Relaxed point defects in MgCN2 (R-3m)

Each is one defect in a periodic cell, named by the atoms that it adds and removes. Nearby atoms may have rearranged, and its site needn't be the most stable one. Unless it was free, the lattice is the bulk crystal's, which may come from another functional.

One N vacancy (C15Mg15N29, charge -3), loosely relaxed in r2SCAN:
59
Lattice="3.2641 -7.5382 4.7085 -4.8962 -6.5959 -4.7085 4.8962 -6.5959 -4.7085" pbc="T T T"
C 1.59 -14.14 -7.086
C -0.022 -11.336 -7.092
N 1.558 -14.168 -5.86
N -0.068 -11.351 -5.866
N -1.619 -8.598 -5.814
N 1.634 -8.522 -5.839
N 3.276 -11.279 -5.707
Mg 1.638 -17.915 -4.694
Mg 3.24 -14.978 -4.608
Mg 1.643 -12.246 -4.588
Mg 0.071 -9.499 -4.607
Mg 3.136 -9.457 -4.535
N 3.289 -18.848 -3.611
N 1.59 -16.018 -3.554
N 3.209 -13.2 -3.551
N -1.662 -10.42 -3.565
N 1.589 -10.422 -3.554
N -0.016 -7.552 -3.578
N -3.263 -7.519 -3.606
N 3.23 -7.496 -3.569
N 4.935 -10.337 -3.539
C 4.897 -16.04 -2.358
C 1.048 -12.603 -2.355
C -0.026 -7.538 -2.354
C 3.271 -7.501 -2.354
C 1.605 -4.717 -2.368
C 1.616 -16.07 -2.324
C 2.623 -13.089 -2.347
C 1.406 -10.99 -2.35
C -1.685 -10.361 -2.335
C 4.901 -10.371 -2.317
C -1.581 -4.67 -2.224
N 6.577 -13.168 -1.166
N 0.279 -13.044 -1.208
N 3.201 -13.243 -1.146
N 1.569 -10.415 -1.148
N 4.877 -10.401 -1.093
N -1.72 -10.292 -1.117
N -0.038 -7.521 -1.127
N 3.301 -7.511 -1.112
N 1.568 -4.713 -1.139
N 0.012 -1.876 -1.139
Mg -1.31 -13.953 -0.32
Mg 4.814 -14.097 -0.15
Mg 1.63 -8.599 -0.168
Mg 3.136 -11.393 -0.114
Mg 3.195 -5.619 -0.064
Mg 1.647 -14.058 -0.04
Mg 0.082 -11.347 -0.049
Mg 4.895 -8.536 -0.024
Mg 1.608 -2.823 0
Mg -0.125 -5.73 0.149
N 4.912 -12.253 1.117
N -0.003 -9.428 1.126
N 3.284 -9.363 1.115
N 1.693 -6.616 1.092
N 1.707 -12.203 1.267
C 3.28 -9.394 2.342
C 1.687 -6.591 2.316

One N vacancy (C15Mg15N29, charge +1), loosely relaxed in r2SCAN:
59
Lattice="3.2641 -7.5382 4.7085 -4.8962 -6.5959 -4.7085 4.8962 -6.5959 -4.7085" pbc="T T T"
C 1.608 -14.099 -7.046
C 0.02 -11.348 -7.046
N 3.289 -11.286 -5.9
N 1.579 -14.114 -5.815
N -0.006 -11.368 -5.815
N -1.641 -8.48 -5.817
N 1.63 -8.49 -5.796
Mg 1.729 -12.194 -4.781
Mg 3.261 -15.063 -4.686
Mg 0.005 -9.438 -4.69
Mg 3.27 -9.419 -4.7
Mg -1.562 -6.642 -4.673
Mg 1.63 -6.603 -4.683
Mg 4.827 -6.637 -4.641
N 3.311 -18.864 -3.567
N 1.621 -15.999 -3.563
N 3.232 -13.165 -3.586
N -1.621 -10.383 -3.562
N 1.633 -10.411 -3.58
N 4.896 -10.364 -3.587
N 0.019 -7.558 -3.551
N -3.257 -7.49 -3.567
N 3.25 -7.556 -3.487
C -0.005 -13.19 -2.742
C 3.242 -13.191 -2.358
C 1.629 -10.38 -2.352
C 4.894 -10.387 -2.362
C -1.642 -4.713 -2.416
C 1.616 -4.701 -2.358
C 1.623 -16.011 -2.335
C 4.896 -16.008 -2.314
C -1.628 -10.375 -2.334
C 0.011 -7.547 -2.324
C 3.282 -7.534 -2.263
N -0.007 -13.189 -1.562
N 3.248 -13.217 -1.133
N 6.549 -13.212 -1.091
N -1.634 -10.371 -1.107
N 1.623 -10.352 -1.126
N 4.891 -10.412 -1.135
N 0.004 -7.538 -1.098
N 1.605 -4.691 -1.131
N -0.001 -1.846 -1.102
N 3.31 -7.515 -1.03
Mg 3.256 -11.323 -0.003
Mg 6.53 -11.32 0.02
Mg 0.001 -11.216 0.041
Mg 4.9 -8.599 -0.034
Mg 1.635 -8.469 0.045
Mg 0.001 -5.648 0
Mg 3.172 -5.594 -0.036
Mg 1.622 -2.815 0.009
N 1.591 -12.273 1.062
N 4.891 -12.25 1.125
N 0.002 -9.389 1.167
N 3.288 -9.419 1.153
N 1.661 -6.567 1.163
C 3.274 -9.404 2.38
C 1.654 -6.592 2.39

One N vacancy (C15Mg15N29, charge -1), loosely relaxed in r2SCAN:
59
Lattice="3.2641 -7.5382 4.7085 -4.8962 -6.5959 -4.7085 4.8962 -6.5959 -4.7085" pbc="T T T"
C 1.651 -14.137 -7.08
C 0.014 -11.293 -7.087
N 1.658 -14.17 -5.853
N -0.01 -11.261 -5.86
N 3.237 -11.328 -5.798
N -1.635 -8.488 -5.82
N 1.63 -8.479 -5.844
Mg 1.643 -17.897 -4.688
Mg 3.248 -15.077 -4.707
Mg -3.261 -9.419 -4.695
Mg -0.002 -9.431 -4.719
Mg 3.254 -9.438 -4.714
Mg 1.452 -12.356 -4.41
N 3.293 -18.878 -3.614
N 1.608 -15.989 -3.566
N 3.298 -13.22 -3.566
N -1.62 -10.393 -3.569
N 4.904 -10.361 -3.555
N 1.626 -10.318 -3.573
N -3.271 -7.505 -3.608
N 0.005 -7.532 -3.589
N 3.288 -7.525 -3.641
C 4.889 -16.026 -2.362
C 0.499 -12.927 -2.369
C 3.217 -7.562 -2.41
C -0.007 -7.541 -2.361
C 1.623 -16.014 -2.339
C 3.234 -13.188 -2.336
C -1.638 -10.372 -2.343
C 1.62 -10.378 -2.344
C 4.892 -10.361 -2.327
C -1.646 -4.722 -2.313
C 1.636 -4.714 -2.335
N -0.041 -13.224 -1.298
N 3.168 -7.589 -1.183
N 3.279 -13.188 -1.105
N 6.508 -13.162 -1.145
N -1.645 -10.37 -1.115
N 1.625 -10.37 -1.115
N 4.881 -10.36 -1.101
N -0.023 -7.547 -1.135
N 1.62 -4.727 -1.109
N 0 -1.936 -1.141
Mg -1.611 -14.131 -0.076
Mg 1.632 -14.116 -0.012
Mg 4.905 -14.131 -0.013
Mg 0.012 -11.322 -0.007
Mg 3.246 -11.314 0.018
Mg 1.609 -8.49 -0.014
Mg 4.859 -8.42 -0.003
Mg -0.029 -5.663 0.007
Mg 3.292 -5.71 -0.013
N 4.917 -12.241 1.146
N -0.011 -9.436 1.12
N 3.251 -9.402 1.116
N 1.625 -6.612 1.111
N 1.636 -12.248 1.162
C 3.26 -9.435 2.342
C 1.623 -6.59 2.338

One N vacancy (C15Mg15N29, charge -2, atomic moments summing to 0.6 μB), loosely relaxed in r2SCAN:
59
Lattice="3.2641 -7.5382 4.7085 -4.8962 -6.5959 -4.7085 4.8962 -6.5959 -4.7085" pbc="T T T"
C 1.6 -14.175 -7.084
C 0.03 -11.352 -7.062
N 1.578 -14.2 -5.861
N 1.611 -8.48 -5.862
N -0.013 -11.347 -5.83
N -1.646 -8.592 -5.821
N 3.224 -11.28 -5.744
Mg 1.649 -17.935 -4.688
Mg 0 -9.419 -4.707
Mg 3.254 -9.376 -4.689
Mg 0.067 -15.07 -4.62
Mg 3.246 -14.996 -4.616
Mg 1.624 -12.291 -4.552
N 3.325 -18.882 -3.58
N 1.667 -16.118 -3.563
N -1.619 -10.423 -3.577
N 1.619 -10.262 -3.584
N -0.022 -7.555 -3.563
N -3.258 -7.55 -3.605
N 3.288 -7.52 -3.554
N 3.153 -13.226 -3.542
N 4.907 -10.339 -3.541
C 0.915 -13.218 -2.467
C 4.901 -16.022 -2.384
C 1.635 -10.288 -2.361
C 1.591 -4.723 -2.364
C 1.643 -16.11 -2.335
C 2.479 -13.215 -2.348
C -1.625 -10.399 -2.346
C 4.905 -10.356 -2.313
C -0.014 -7.532 -2.338
C 3.301 -7.506 -2.335
C -1.646 -4.644 -2.263
N 0.184 -13.189 -1.291
N 3.089 -13.195 -1.125
N 6.541 -13.182 -1.135
N -1.636 -10.362 -1.124
N 4.905 -10.376 -1.09
N 1.653 -10.292 -1.136
N -0.009 -7.516 -1.11
N 3.303 -7.493 -1.092
N 1.563 -4.707 -1.137
N -0.013 -1.905 -1.135
Mg 4.731 -14.059 -0.183
Mg -1.422 -14.046 -0.221
Mg 0.071 -11.407 -0.122
Mg 3.222 -11.407 -0.084
Mg 3.175 -5.604 -0.08
Mg 1.61 -14.082 -0.03
Mg 1.649 -8.46 -0.014
Mg 1.609 -2.836 0.008
Mg -0.187 -5.728 0.186
N 4.89 -12.27 1.119
N 0.036 -9.434 1.102
N 3.304 -9.366 1.124
N 1.692 -6.584 1.124
N 1.641 -12.146 1.224
C 3.279 -9.407 2.347
C 1.674 -6.582 2.35

One N vacancy (C15Mg15N29, charge -4, atomic moments summing to 0.4 μB), loosely relaxed in r2SCAN:
59
Lattice="3.2641 -7.5382 4.7085 -4.8962 -6.5959 -4.7085 4.8962 -6.5959 -4.7085" pbc="T T T"
C 1.62 -14.156 -7.112
C -0.022 -11.302 -7.123
N 1.601 -14.194 -5.888
N -0.074 -11.289 -5.9
N -1.608 -8.587 -5.804
N 1.631 -8.537 -5.841
N 3.27 -11.288 -5.683
Mg 1.632 -17.896 -4.694
Mg 3.216 -14.965 -4.601
Mg 0.079 -9.519 -4.598
Mg 1.576 -12.288 -4.525
Mg 3.135 -9.471 -4.541
N 3.252 -7.481 -3.689
N 3.29 -18.858 -3.646
N -1.658 -10.428 -3.555
N -0.003 -7.569 -3.571
N -3.266 -7.518 -3.636
N 1.581 -16.008 -3.543
N 3.219 -13.194 -3.529
N 1.602 -10.424 -3.533
N 4.935 -10.33 -3.526
C 3.2 -7.53 -2.467
C 4.877 -16.048 -2.357
C 1.621 -16.062 -2.315
C 2.643 -13.053 -2.313
C 1.141 -12.561 -2.27
C 1.439 -11.003 -2.321
C -1.684 -10.358 -2.327
C 4.899 -10.353 -2.301
C -0.04 -7.541 -2.348
C 1.626 -4.721 -2.345
C -1.574 -4.676 -2.199
N 6.585 -13.133 -1.196
N 0.325 -13.027 -1.156
N 3.168 -7.57 -1.235
N 0.043 -1.899 -1.171
N 3.244 -13.242 -1.116
N 1.554 -10.393 -1.125
N 4.872 -10.37 -1.078
N -1.718 -10.291 -1.107
N -0.077 -7.51 -1.123
N 1.582 -4.725 -1.117
Mg -1.297 -13.956 -0.336
Mg 1.594 -8.588 -0.178
Mg 4.851 -14.099 -0.149
Mg 3.131 -11.377 -0.097
Mg 1.676 -14.062 -0.021
Mg 0.077 -11.334 -0.028
Mg 4.845 -8.417 -0.002
Mg 3.271 -5.714 -0.043
Mg 1.622 -2.837 0.001
Mg -0.13 -5.728 0.158
N 4.939 -12.251 1.138
N -0.037 -9.427 1.128
N 3.237 -9.396 1.086
N 1.65 -6.654 1.067
N 1.724 -12.207 1.293
C 3.268 -9.427 2.311
C 1.661 -6.594 2.289

One Mg vacancy (C15Mg14N30, charge -1, atomic moments summing to 0.7 μB), relaxed in r2SCAN:
59
Lattice="3.2641 -7.5382 4.7085 -4.8962 -6.5959 -4.7085 4.8962 -6.5959 -4.7085" pbc="T T T"
C 1.712 -14.177 -7.024
C -0.002 -11.227 -7.026
N -1.622 -8.499 -5.851
N 1.607 -8.519 -5.869
N 1.628 -14.124 -5.788
N -0.003 -11.347 -5.794
N 3.251 -11.343 -5.812
Mg 0.01 -15.063 -4.718
Mg 3.254 -15.067 -4.718
Mg 1.616 -12.276 -4.727
Mg -3.279 -9.387 -4.708
Mg -0.009 -9.432 -4.722
Mg 3.286 -9.4 -4.734
Mg -1.669 -6.601 -4.693
N 1.625 -15.999 -3.593
N -0.046 -13.208 -3.597
N 3.266 -13.19 -3.565
N -1.622 -10.387 -3.596
N 1.622 -10.387 -3.59
N 4.894 -10.384 -3.58
N 3.082 -7.651 -3.554
N 0.019 -7.542 -3.61
N 3.265 -18.609 -3.518
N -3.076 -7.649 -3.518
C 1.634 -16.019 -2.369
C 4.89 -16.017 -2.385
C 0.053 -13.151 -2.366
C -1.627 -10.364 -2.371
C 1.633 -10.364 -2.364
C 4.891 -10.362 -2.354
C 3.21 -7.575 -2.353
C 0.007 -7.538 -2.385
C 3.258 -13.187 -2.338
C -1.626 -4.708 -2.33
C 1.632 -4.706 -2.347
N 0.183 -13.074 -1.165
N 6.346 -13.075 -1.204
N -0.003 -7.535 -1.158
N 0.002 -2.112 -1.2
N 3.248 -13.183 -1.113
N -1.63 -10.342 -1.146
N 1.644 -10.34 -1.138
N 4.886 -10.34 -1.13
N 3.308 -7.519 -1.122
N 1.639 -4.725 -1.122
Mg 4.937 -14.121 -0.027
Mg -0.019 -11.321 0.012
Mg 3.274 -11.294 0.003
Mg 6.543 -11.335 -0.011
Mg 1.645 -8.454 0.007
Mg 0.011 -5.661 -0.005
Mg 3.256 -5.663 -0.004
N 4.89 -12.226 1.136
N 0.011 -9.382 1.098
N 3.269 -9.378 1.075
N 1.637 -6.6 1.066
N 1.658 -12.207 1.155
C 3.268 -9.497 2.308
C 1.555 -6.547 2.302

One C vacancy (C14Mg15N30, charge -4), relaxed in r2SCAN:
59
Lattice="3.2641 -7.5382 4.7085 -4.8962 -6.5959 -4.7085 4.8962 -6.5959 -4.7085" pbc="T T T"
C 1.719 -14.303 -7.057
C -0.089 -11.138 -7.069
N 0.043 -11.113 -5.851
N 1.63 -8.451 -5.872
N 1.806 -14.192 -5.84
N -1.61 -8.525 -5.831
N 3.23 -11.338 -5.691
Mg 1.634 -17.89 -4.727
Mg 3.261 -15.088 -4.691
Mg -0.001 -9.413 -4.691
Mg 3.263 -9.422 -4.708
Mg 0.041 -14.917 -4.575
Mg -1.488 -12.292 -4.601
Mg 1.512 -12.312 -4.636
N 0.001 -13.172 -3.82
N 3.299 -7.506 -3.726
N 3.088 -18.786 -3.578
N 1.666 -16.058 -3.569
N -1.654 -10.32 -3.585
N -3.308 -7.732 -3.567
N 0.014 -7.522 -3.59
N 3.363 -13.245 -3.527
N 4.897 -10.393 -3.546
N 1.658 -10.224 -3.541
C 3.18 -7.569 -2.492
C 4.897 -16.02 -2.39
C -1.655 -10.331 -2.362
C -0.002 -7.533 -2.365
C 1.655 -16.052 -2.346
C 3.324 -13.206 -2.307
C 4.895 -10.363 -2.32
C 1.65 -10.301 -2.321
C 1.633 -4.715 -2.344
C -1.547 -4.679 -2.216
N 3.097 -7.611 -1.282
N 6.429 -13.139 -1.179
N -0.027 -2.024 -1.166
N 3.306 -13.17 -1.081
N 1.649 -10.358 -1.098
N -1.665 -10.326 -1.138
N 4.883 -10.345 -1.096
N -0.007 -7.542 -1.139
N 1.617 -4.727 -1.119
N -0.005 -13.215 -0.888
Mg -1.51 -14.069 -0.073
Mg 1.487 -14.091 -0.106
Mg -0.041 -11.468 -0.133
Mg 4.913 -14.118 -0.018
Mg 3.237 -11.307 0.02
Mg 1.659 -8.48 -0.022
Mg -0.017 -5.67 0.019
Mg 1.634 -2.836 -0.016
N 4.902 -12.245 1.138
N 0.012 -9.442 1.095
N 3.247 -9.428 1.099
N 1.591 -6.619 1.083
N 1.801 -12.175 1.281
C 3.246 -9.485 2.323
C 1.572 -6.582 2.309

One C vacancy (C14Mg15N30, charge -3, atomic moments summing to 0.7 μB), relaxed in r2SCAN:
59
Lattice="3.2641 -7.5382 4.7085 -4.8962 -6.5959 -4.7085 4.8962 -6.5959 -4.7085" pbc="T T T"
C 1.672 -14.21 -7.059
C -0.04 -11.229 -7.067
N 1.629 -8.464 -5.875
N 1.737 -14.161 -5.837
N 0.031 -11.194 -5.844
N -1.619 -8.534 -5.834
N 3.235 -11.333 -5.736
Mg 1.638 -17.903 -4.711
Mg 3.258 -15.077 -4.708
Mg 0.002 -9.424 -4.711
Mg 3.263 -9.422 -4.707
Mg -1.498 -12.3 -4.552
Mg 1.537 -12.301 -4.575
Mg 0.026 -14.933 -4.542
N 0.015 -13.178 -3.696
N 3.293 -7.51 -3.682
N 3.159 -18.817 -3.58
N 1.676 -16.057 -3.572
N -1.646 -10.311 -3.582
N 1.657 -10.248 -3.556
N -3.295 -7.649 -3.573
N 0.013 -7.524 -3.607
N 3.35 -13.231 -3.541
N 4.898 -10.381 -3.542
C 4.898 -16.022 -2.395
C -1.655 -10.329 -2.359
C -0.001 -7.531 -2.382
C 3.23 -7.545 -2.448
C 1.655 -16.055 -2.349
C 3.316 -13.199 -2.32
C 4.894 -10.361 -2.313
C 1.653 -10.309 -2.335
C -1.598 -4.703 -2.261
C 1.632 -4.717 -2.326
N 6.442 -13.153 -1.166
N 3.166 -7.578 -1.232
N -0.008 -7.54 -1.154
N -0.027 -2.001 -1.151
N 3.301 -13.168 -1.094
N 1.656 -10.353 -1.111
N -1.675 -10.326 -1.136
N 4.887 -10.349 -1.089
N 1.618 -4.724 -1.101
N -0.015 -13.207 -1.013
Mg 1.497 -14.083 -0.155
Mg -0.026 -11.451 -0.169
Mg -1.536 -14.081 -0.133
Mg 4.908 -14.123 -0.011
Mg 3.245 -11.309 0.024
Mg 1.652 -8.478 -0.026
Mg -0.013 -5.663 0.013
Mg 1.629 -2.825 0.005
N 0.01 -9.438 1.089
N 3.24 -9.435 1.112
N 1.595 -6.62 1.095
N 1.73 -12.207 1.231
N 4.903 -12.246 1.155
C 3.242 -9.478 2.336
C 1.579 -6.59 2.321

One interstitial N atom (C15Mg15N31, charge +1), loosely relaxed in r2SCAN:
61
Lattice="3.2641 -7.5382 4.7085 -4.8962 -6.5959 -4.7085 4.8962 -6.5959 -4.7085" pbc="T T T"
C 1.629 -14.107 -7.112
C -0.001 -11.324 -7.083
N 1.638 -14.079 -5.884
N 0.053 -11.235 -5.859
N 3.294 -11.289 -5.822
N -1.633 -8.478 -5.847
N 1.541 -8.41 -5.619
Mg 3.178 -14.988 -4.856
Mg 1.631 -17.903 -4.696
Mg 0.063 -15.043 -4.725
Mg -1.56 -12.175 -4.74
Mg 1.668 -12.216 -4.726
Mg -3.257 -9.421 -4.714
Mg -1.634 -6.606 -4.716
Mg -0.008 -9.417 -4.644
Mg 3.293 -9.435 -4.609
Mg 1.63 -6.525 -4.648
N 3.215 -18.939 -3.598
N 1.753 -15.99 -3.591
N 0.079 -13.159 -3.622
N 3.351 -13.246 -3.575
N 4.929 -10.358 -3.554
N -1.603 -10.324 -3.57
N -3.275 -7.538 -3.625
N 3.278 -7.53 -3.59
N 1.664 -10.391 -3.515
N -0.047 -7.472 -3.525
N 4.732 -16.624 -3.355
C 1.69 -16.002 -2.358
C 0.032 -13.216 -2.403
C 3.34 -7.489 -2.373
C 1.638 -4.673 -2.352
C 3.287 -13.196 -2.347
C 1.631 -10.352 -2.29
C -1.612 -10.34 -2.348
C 4.918 -10.346 -2.327
C -0.002 -7.514 -2.305
C -1.644 -4.69 -2.339
C 4.962 -16.021 -2.122
N -0.018 -13.277 -1.177
N 3.23 -13.151 -1.123
N 6.5 -13.185 -1.147
N -1.62 -10.354 -1.118
N 1.588 -10.309 -1.059
N 4.904 -10.331 -1.1
N 0.043 -7.556 -1.073
N 3.396 -7.45 -1.149
N 1.657 -4.686 -1.128
N -0.034 -1.922 -1.123
Mg -0.058 -11.492 -0.136
Mg 1.842 -8.302 -0.14
Mg 3.256 -11.271 0.017
Mg 0.058 -5.633 0.022
N 1.577 -12.21 1.14
N 4.884 -12.2 1.129
N 3.312 -9.361 1.136
N 1.756 -6.471 1.115
N 0.621 -8.962 1.4
C 1.683 -6.524 2.338
C 3.279 -9.41 2.366
Mg 3.233 -7.57 4.674

One interstitial N atom (C15Mg15N31, charge +3), loosely relaxed in r2SCAN:
61
Lattice="3.2641 -7.5382 4.7085 -4.8962 -6.5959 -4.7085 4.8962 -6.5959 -4.7085" pbc="T T T"
Mg 0.042 -13.083 -9.34
C 1.616 -14.115 -7.072
C 0.005 -11.268 -7.014
N 1.605 -14.117 -5.849
N -0.021 -11.286 -5.793
N 3.268 -11.275 -5.806
N -1.662 -8.556 -5.772
N 1.544 -8.619 -5.758
Mg 0.066 -15.013 -4.738
Mg 3.157 -14.995 -4.734
Mg 1.612 -12.274 -4.744
Mg -1.614 -12.227 -4.688
Mg 1.627 -17.831 -4.582
Mg -0.094 -9.49 -4.633
Mg 3.294 -9.589 -4.528
Mg -3.191 -9.493 -4.535
N 3.285 -7.575 -3.734
N -0.029 -13.224 -3.598
N 3.262 -13.204 -3.586
N 1.607 -10.424 -3.6
N -3.272 -7.523 -3.59
N 0.006 -7.534 -3.64
N 3.296 -18.787 -3.536
N 1.623 -15.946 -3.515
N -1.609 -10.399 -3.434
N 4.916 -10.407 -3.437
C 3.377 -7.495 -2.51
C -0.03 -13.24 -2.376
C 3.267 -13.235 -2.363
C 1.615 -10.511 -2.384
C -0.13 -7.471 -2.428
C 1.612 -16.023 -2.287
C -1.629 -4.671 -2.322
C 1.614 -4.686 -2.28
C -1.593 -10.356 -2.211
C 4.864 -10.369 -2.213
C 5.186 -15.967 -2.149
N 3.393 -7.457 -1.283
N 1.623 -10.506 -1.153
N -0.172 -7.46 -1.196
N -0.031 -13.26 -1.147
N 3.273 -13.269 -1.135
N 6.528 -13.179 -1.117
Mg 1.616 -8.401 -1.085
N 1.621 -4.706 -1.057
N -1.576 -10.317 -0.98
N 4.813 -10.332 -0.983
N 0.11 -2.083 -1.041
Mg 0.004 -11.45 -0.051
Mg 1.605 -14.178 -0.043
Mg 3.255 -11.468 -0.049
Mg -0.019 -5.647 0.03
Mg 4.879 -14.033 0.052
N 1.683 -8.761 0.85
N 1.646 -6.491 1.139
N 1.633 -12.183 1.156
N 4.871 -12.208 1.196
N 0.499 -9.147 1.311
N 2.873 -9.11 1.314
C 1.638 -6.511 2.368
C 3.05 -9.385 2.563

One interstitial N atom (C15Mg15N31, charge -1), loosely relaxed in r2SCAN:
61
Lattice="3.2641 -7.5382 4.7085 -4.8962 -6.5959 -4.7085 4.8962 -6.5959 -4.7085" pbc="T T T"
N -0.24 -12.179 -7.913
C 1.659 -14.149 -7.105
C -0.036 -11.304 -6.979
N 1.611 -14.065 -5.882
N 3.256 -11.301 -5.855
N -1.646 -8.425 -5.892
N 1.644 -8.441 -5.878
N 0.011 -11.209 -5.699
Mg -0.003 -15.003 -4.754
Mg -3.224 -9.441 -4.754
Mg 0.004 -9.391 -4.77
Mg 1.687 -17.806 -4.669
Mg 3.257 -14.997 -4.738
Mg -1.566 -12.196 -4.749
Mg 1.566 -12.205 -4.744
Mg 3.225 -9.471 -4.743
N 1.581 -15.831 -3.629
N 3.264 -13.124 -3.61
N 1.646 -10.367 -3.559
N 4.914 -10.369 -3.614
N -1.647 -10.339 -3.609
N -3.175 -7.651 -3.615
N 3.147 -7.734 -3.588
N 0.007 -7.501 -3.623
N -0.013 -13.188 -3.524
N 3.325 -18.09 -3.425
C 1.602 -15.899 -2.408
C 4.929 -15.897 -2.393
C 3.265 -13.14 -2.384
C -1.632 -10.286 -2.387
C 4.914 -10.35 -2.388
C 3.209 -7.619 -2.375
C 0.009 -7.486 -2.397
C -1.623 -4.691 -2.372
C 1.645 -4.685 -2.397
C -0.028 -13.161 -2.302
C 1.641 -10.345 -2.339
N 3.264 -13.152 -1.156
N 4.911 -10.328 -1.161
N -1.61 -10.24 -1.163
N 0.011 -7.472 -1.171
N 3.265 -7.505 -1.15
N 1.634 -4.704 -1.172
N -0.007 -1.935 -1.166
N 6.563 -13.167 -1.136
N -0.043 -13.136 -1.07
N 1.637 -10.32 -1.109
Mg 1.62 -14.111 -0.019
Mg 4.929 -14.116 -0.017
Mg 3.28 -11.27 -0.029
Mg 0.012 -11.191 0.029
Mg 1.653 -8.404 -0.03
Mg 0.011 -5.625 -0.026
Mg 0.005 -0.14 -0.046
N 1.666 -12.218 1.111
N 4.908 -12.202 1.084
N 3.279 -9.38 1.094
N 0.06 -9.215 1.095
N 1.66 -6.526 1.116
C 3.269 -9.423 2.316
C 1.662 -6.548 2.344

One interstitial N atom (C15Mg15N31, charge -3), loosely relaxed in r2SCAN:
61
Lattice="3.2641 -7.5382 4.7085 -4.8962 -6.5959 -4.7085 4.8962 -6.5959 -4.7085" pbc="T T T"
C -0.023 -11.354 -7.066
C 1.634 -14.14 -7.041
N 1.642 -8.477 -5.86
N -1.64 -8.424 -5.897
N 1.609 -14.158 -5.813
N -0.025 -11.359 -5.837
N 3.262 -11.351 -5.822
Mg 0.067 -9.373 -4.856
Mg 3.257 -9.332 -4.76
Mg 3.309 -15.147 -4.664
Mg 1.625 -12.26 -4.705
Mg 4.813 -6.636 -4.734
N -1.589 -10.245 -3.663
N 3.243 -18.895 -3.58
N 1.646 -16.076 -3.635
N 4.743 -16.124 -3.577
N 3.257 -13.194 -3.574
N 1.636 -10.367 -3.61
N 4.861 -10.29 -3.622
N -3.237 -7.52 -3.558
N 0.008 -7.519 -3.607
N 0.031 -13.173 -3.533
N 3.255 -7.552 -3.462
C 1.635 -16.02 -2.415
C 5.268 -15.802 -2.407
C 1.63 -10.382 -2.381
C -1.613 -10.313 -2.439
C 4.875 -10.334 -2.399
C -0.008 -7.524 -2.379
C 1.644 -4.731 -2.392
C 0.016 -13.171 -2.306
C 3.249 -13.181 -2.346
C -1.627 -4.735 -2.338
C 3.261 -7.541 -2.243
N -1.632 -10.373 -1.213
N 1.626 -10.4 -1.157
N 4.88 -10.368 -1.175
N -0.023 -7.526 -1.154
N 1.634 -4.697 -1.166
N 0.005 -13.169 -1.082
N 3.234 -13.165 -1.122
N 6.525 -13.214 -1.092
N -0.019 -1.852 -1.106
N 3.265 -7.531 -1.016
Mg 6.527 -11.388 -0.142
Mg 1.566 -2.766 -0.14
Mg 4.97 -14.186 -0.047
Mg 1.635 -14.124 0.001
Mg -0.037 -11.261 0.062
Mg 3.297 -11.26 0.067
Mg 4.841 -8.557 0.09
Mg 1.62 -8.505 0.055
Mg 0.069 -5.643 0.072
Mg 3.185 -5.637 0.094
N 1.642 -12.262 1.144
N 4.922 -12.317 1.095
N 3.443 -9.566 1.191
N 1.621 -6.322 1.212
N 1.64 -8.452 2.072
C 2.905 -9.209 2.339
C 1.63 -6.987 2.351

One interstitial N atom (C15Mg15N31, charge +2, atomic moments summing to 0.7 μB), loosely relaxed in r2SCAN:
61
Lattice="3.2641 -7.5382 4.7085 -4.8962 -6.5959 -4.7085 4.8962 -6.5959 -4.7085" pbc="T T T"
C 1.616 -14.102 -7.067
C -0.002 -11.266 -7.011
N 1.599 -14.104 -5.841
N -0.037 -11.279 -5.788
N 3.275 -11.26 -5.831
N -1.66 -8.523 -5.79
N 1.558 -8.485 -5.751
Mg 3.276 -20.633 -4.665
Mg 0.053 -15.016 -4.724
Mg 3.152 -14.992 -4.739
Mg 1.61 -12.256 -4.741
Mg -0.08 -9.45 -4.657
Mg 1.628 -17.876 -4.631
Mg -1.636 -12.215 -4.643
Mg -3.204 -9.457 -4.554
Mg 3.285 -9.521 -4.581
N 3.271 -7.555 -3.665
N -0.018 -13.217 -3.579
N 3.257 -13.201 -3.587
N 1.611 -10.378 -3.644
N -3.268 -7.508 -3.581
N 0 -7.511 -3.628
N 3.3 -18.79 -3.531
N 1.625 -15.967 -3.534
N 4.89 -10.345 -3.47
N -1.596 -10.339 -3.449
C -0.027 -13.221 -2.354
C 3.265 -13.217 -2.361
C 1.616 -10.495 -2.428
C -0.121 -7.464 -2.417
C 3.362 -7.487 -2.446
C 1.615 -16.016 -2.306
C -1.619 -4.716 -2.349
C 1.615 -4.673 -2.278
C 5.133 -16.055 -2.186
C -1.591 -10.324 -2.225
C 4.861 -10.337 -2.245
N 1.621 -10.532 -1.202
N -0.161 -7.46 -1.182
N 3.38 -7.456 -1.216
N -0.031 -13.225 -1.128
N 3.269 -13.232 -1.135
N 6.529 -13.161 -1.068
N 1.619 -4.678 -1.053
N -1.582 -10.307 -0.995
N 4.831 -10.323 -1.016
Mg 1.614 -8.399 -1.004
N 0.079 -1.939 -1.015
Mg 1.606 -14.154 -0.039
Mg 4.897 -14.032 0.022
Mg 0.012 -11.405 -0.008
Mg 3.261 -11.424 -0.02
Mg -0.004 -5.629 0.064
N 1.698 -8.973 0.852
N 1.645 -12.289 1.132
N 4.873 -12.21 1.2
N 1.634 -6.394 1.19
N 0.488 -9.496 1.278
N 2.929 -9.444 1.272
C 1.633 -6.474 2.405
C 3.116 -9.47 2.532
